Relaxed structures from a DFT study of a free-standing 3.04 nm thick (110) film of NiAl (Pm-3m); 15 atomic layers

They can include metastable forms, forms that only their symmetry keeps from distorting, and reference structures, such as a clean host or a free molecule. Many lattices were held, and may come from another functional.

A film (15 Al and 15 Ni atoms), relaxed in PBEsol:
30
Lattice="2.8616 0 0 0 4.0469 0 0 0 43.3" pbc="T T F"
Al 1.431 2.023 7.398
Ni 0 0 7.584
Al 1.431 0 9.5
Ni 0 2.023 9.522
Ni 0 0 11.515
Al 1.431 2.023 11.536
Al 1.431 0 13.551
Ni 0 2.023 13.557
Ni 0 0 15.579
Al 1.431 2.023 15.579
Al 1.431 0 17.604
Ni 0 2.023 17.601
Ni 0 0 19.63
Al 1.431 2.023 19.626
Al 1.431 0 21.65
Ni 0 2.023 21.65
Ni 0 0 23.67
Al 1.431 2.023 23.674
Al 1.431 0 25.696
Ni 0 2.023 25.699
Ni 0 0 27.721
Al 1.431 2.023 27.721
Al 1.431 0 29.749
Ni 0 2.023 29.743
Ni 0 0 31.785
Al 1.431 2.023 31.764
Al 1.431 0 33.8
Ni 0 2.023 33.778
Ni 0 0 35.716
Al 1.431 2.023 35.902

A film (15 Al and 15 Ni atoms), relaxed in r2SCAN:
30
Lattice="2.8616 0 0 0 4.0469 0 0 0 43.3" pbc="T T F"
Al 1.431 2.023 7.407
Ni 0 0 7.58
Al 1.431 0 9.496
Ni 0 2.023 9.524
Ni 0 0 11.515
Al 1.431 2.023 11.533
Al 1.431 0 13.552
Ni 0 2.023 13.555
Ni 0 0 15.582
Al 1.431 2.023 15.577
Al 1.431 0 17.604
Ni 0 2.023 17.599
Ni 0 0 19.628
Al 1.431 2.023 19.625
Al 1.431 0 21.65
Ni 0 2.023 21.65
Ni 0 0 23.672
Al 1.431 2.023 23.675
Al 1.431 0 25.696
Ni 0 2.023 25.701
Ni 0 0 27.718
Al 1.431 2.023 27.723
Al 1.431 0 29.748
Ni 0 2.023 29.745
Ni 0 0 31.785
Al 1.431 2.023 31.767
Al 1.431 0 33.804
Ni 0 2.023 33.776
Ni 0 0 35.72
Al 1.431 2.023 35.893
